Relaxed surfaces of TiZn3Ni12 (Im-3m)

Miller indices refer to the conventional cell with roughly a = 7.1 Å. A slab's termination, or an adsorbate's site, needn't be the most stable one. Unless it was free, the lattice is the bulk crystal's, which may come from another functional.

A (111) slab (60 Ni, 5 Ti and 15 Zn atoms, net moment 23.8 μB), relaxed in r2SCAN:
80
Lattice="10.0149 0 0 5.0074 8.6731 0 0 0 22.8932" pbc="T T F"
Zn 5.007 0.01 7.258
Zn 2.512 4.332 7.258
Zn 7.503 4.332 7.258
Ti 0 0 7.375
Ni 3.733 2.156 7.388
Ni 6.281 2.156 7.388
Ni 8.765 2.179 7.438
Ni 11.265 2.179 7.438
Ni 10.015 4.332 7.423
Ni 5.007 4.362 7.388
Ni 6.27 6.501 7.438
Ni 8.759 6.507 7.423
Ni 11.271 6.507 7.423
Ni 13.76 6.501 7.438
Ni 7.52 8.666 7.438
Ni 12.51 8.666 7.438
Ni 1.244 0.718 9.403
Ni 3.765 0.716 9.402
Ni 6.25 0.716 9.402
Ni 8.771 0.718 9.403
Ni 2.502 2.903 9.402
Ti 5.007 2.891 9.386
Ni 7.512 2.903 9.402
Zn 10.015 2.902 9.44
Ni 8.744 5.048 9.384
Ni 11.286 5.048 9.384
Ni 3.745 5.055 9.402
Ni 6.27 5.055 9.402
Ni 5.007 7.237 9.403
Zn 7.521 7.222 9.44
Zn 12.509 7.222 9.44
Ni 10.015 7.25 9.384
Zn 2.504 1.446 11.447
Ni 5.007 1.448 11.448
Zn 7.511 1.446 11.447
Ni 10.015 1.444 11.445
Ni 3.757 3.613 11.448
Ni 6.258 3.613 11.448
Ni 8.758 3.606 11.447
Ni 11.271 3.606 11.447
Zn 5.007 5.782 11.447
Ni 7.502 5.782 11.447
Ti 10.015 5.782 11.447
Ni 12.528 5.782 11.447
Ni 6.258 7.951 11.445
Ni 8.758 7.958 11.447
Ni 11.271 7.958 11.447
Ni 13.772 7.951 11.445
Ti 0 0 13.508
Ni 3.764 2.173 13.49
Ni 6.251 2.173 13.49
Ni 8.773 2.175 13.491
Ni 11.257 2.175 13.491
Ni 5.007 4.327 13.49
Zn 7.521 4.342 13.453
Ni 10.015 4.314 13.51
Zn 12.509 4.342 13.453
Ni 6.27 6.51 13.491
Ni 8.744 6.516 13.51
Ni 11.286 6.516 13.51
Ni 13.76 6.51 13.491
Ni 7.512 8.661 13.491
Zn 10.015 8.662 13.453
Ni 12.517 8.661 13.491
Ni 1.274 0.736 15.505
Ni 3.757 0.712 15.455
Ni 6.258 0.712 15.455
Ni 8.741 0.736 15.505
Ni 2.495 2.898 15.455
Ti 5.007 2.891 15.519
Ni 7.52 2.898 15.455
Ni 3.745 5.064 15.455
Ni 6.27 5.064 15.455
Ni 8.759 5.057 15.47
Ni 11.271 5.057 15.47
Ni 5.007 7.202 15.505
Ni 10.015 7.232 15.47
Zn 10.015 2.881 15.635
Zn 7.503 7.233 15.635
Zn 12.527 7.233 15.635

A (110) slab (36 Ni, 3 Ti and 9 Zn atoms, net moment 13.5 μB), relaxed in r2SCAN with the first 16 atoms held:
48
Lattice="6.1328 0 0 -2.0443 5.7821 0 0 0 28.4852" pbc="T T F"
Ni 0 0 12.377
Zn 4.089 1.446 12.367
Ni 2.044 2.891 12.357
Zn 0 4.337 12.367
Ni 2.044 0.714 13.614
Ni -0.008 2.165 13.614
Ni 4.097 3.617 13.614
Ni 2.044 5.068 13.614
Zn 0 0 14.871
Ni 4.097 1.44 14.871
Ti 2.044 2.891 14.871
Ni -0.008 4.342 14.871
Ni 2.044 0.714 16.128
Ni -0.008 2.165 16.128
Ni 4.097 3.617 16.128
Ni 2.044 5.068 16.128
Zn 4.105 1.434 7.357
Zn -0.017 4.349 7.357
Ni 0 0 7.47
Ni 2.044 2.891 7.471
Ni 2.077 0.729 8.588
Ni -0.005 2.201 8.588
Ni 4.094 3.581 8.588
Ni 2.012 5.053 8.588
Ti 0 0 9.862
Ni 4.09 1.445 9.87
Zn 2.044 2.891 9.886
Ni -0.001 4.337 9.87
Ni 2.052 0.725 11.121
Ni 0 2.176 11.121
Ni 4.089 3.606 11.121
Ni 2.037 5.057 11.121
Ni 0 0 17.362
Zn 4.089 1.445 17.371
Ni 2.044 2.891 17.391
Zn -0.001 4.337 17.371
Ni 2.053 0.735 18.613
Ni 0.008 2.181 18.613
Ni 4.08 3.602 18.613
Ni 2.035 5.047 18.613
Ti 0 0 19.845
Ni 4.076 1.454 19.895
Zn 2.044 2.891 19.944
Ni 0.012 4.328 19.895
Ni 2.045 0.702 21.02
Ni -0.02 2.162 21.02
Ni 4.109 3.62 21.02
Ni 2.044 5.081 21.02

A (100) slab (36 Ni, 3 Ti and 9 Zn atoms, net moment 13.6 μB), relaxed in r2SCAN with the first 16 atoms held:
48
Lattice="7.0816 0 0 0 7.0816 0 0 0 23.559" pbc="T T F"
Ni 1.777 0 10.905
Ni 5.304 0 10.905
Ni 0 1.777 10.905
Ni 3.541 1.763 10.891
Ni 1.763 3.541 10.891
Ni 5.318 3.541 10.891
Ni 0 5.304 10.905
Ni 3.541 5.318 10.891
Zn 0 0 12.668
Zn 3.541 0 12.668
Ni 1.763 1.763 12.668
Ni 5.318 1.763 12.668
Zn 0 3.541 12.668
Ti 3.541 3.541 12.668
Ni 1.763 5.318 12.668
Ni 5.318 5.318 12.668
Ni 1.789 0 7.388
Ni 5.292 0 7.388
Ni 0 1.789 7.388
Ni 3.541 1.796 7.426
Ni 1.796 3.541 7.426
Ni 5.286 3.541 7.426
Ni 0 5.292 7.388
Ni 3.541 5.286 7.426
Ti 0 0 9.123
Zn 3.541 0 9.13
Ni 1.778 1.778 9.096
Ni 5.303 1.778 9.096
Zn 0 3.541 9.13
Ni 1.778 5.303 9.096
Ni 5.303 5.303 9.096
Zn 3.541 3.541 9.184
Ni 1.779 0 14.45
Ni 5.303 0 14.45
Ni 0 1.779 14.45
Ni 3.541 1.764 14.439
Ni 1.764 3.541 14.439
Ni 5.317 3.541 14.439
Ni 0 5.303 14.45
Ni 3.541 5.317 14.439
Ni 1.773 1.773 16.083
Ni 5.308 1.773 16.083
Ni 1.773 5.308 16.083
Ni 5.308 5.308 16.083
Ti 0 0 16.155
Zn 3.541 3.541 16.236
Zn 3.541 0 16.286
Zn 0 3.541 16.286

A (211) slab (48 Ni, 4 Ti and 12 Zn atoms, net moment 18.1 μB), relaxed in r2SCAN with the first 24 atoms held:
64
Lattice="6.1328 0 0 0 10.0149 0 0 0 25.55" pbc="T T F"
Ni 4.089 1.257 10.955
Ni 4.097 3.751 10.967
Ni 4.097 6.264 10.967
Ni 4.089 8.758 10.955
Ni 0.008 0 11.681
Zn 0 2.504 11.687
Ni 6.125 5.007 11.692
Zn 0 7.511 11.687
Ni 2.036 1.257 12.406
Ni 2.044 3.751 12.418
Ni 2.044 6.264 12.418
Ni 2.036 8.758 12.406
Ti 4.089 0 13.132
Ni 4.089 2.514 13.132
Zn 4.089 5.007 13.132
Ni 4.089 7.501 13.132
Ni 0 3.751 13.846
Ni 0 6.264 13.846
Ni 0.008 1.257 13.858
Ni 0.008 8.758 13.858
Ni 2.036 0 14.583
Zn 2.044 2.504 14.578
Ni 2.052 5.007 14.572
Zn 2.044 7.511 14.578
Zn 0.054 5.007 7.403
Ti 6.048 0 7.49
Ni 0.131 2.526 7.518
Ni 0.131 7.489 7.518
Ni 2.016 1.213 8.139
Ni 2.062 3.758 8.129
Ni 2.062 6.257 8.129
Ni 2.016 8.802 8.139
Zn 4.088 2.494 8.656
Zn 4.088 7.52 8.656
Ni 4.04 0 8.795
Ni 4.105 5.007 8.789
Ni 6.101 1.241 9.528
Ni 6.102 3.761 9.543
Ni 6.102 6.254 9.543
Ni 6.101 8.774 9.528
Ni 2.07 2.496 10.248
Ni 2.07 7.519 10.248
Zn 2.036 0 10.288
Ti 2.044 5.007 10.26
Ni 4.079 1.273 15.322
Ni 4.079 3.738 15.303
Ni 4.079 6.277 15.303
Ni 4.079 8.741 15.322
Zn 0.002 0 15.951
Ni 0.001 2.492 16.01
Ti 0.005 5.007 15.977
Ni 0.001 7.523 16.01
Ni 2.073 3.759 16.747
Ni 2.073 6.256 16.747
Ni 2.052 1.244 16.76
Ni 2.052 8.771 16.76
Ni 4.103 0 17.39
Ni 4.081 5.007 17.418
Zn 4.025 2.504 17.582
Zn 4.025 7.511 17.582
Ni 6.1 1.258 18.019
Ni 6.1 8.756 18.019
Ni 6.107 3.738 18.056
Ni 6.107 6.276 18.056
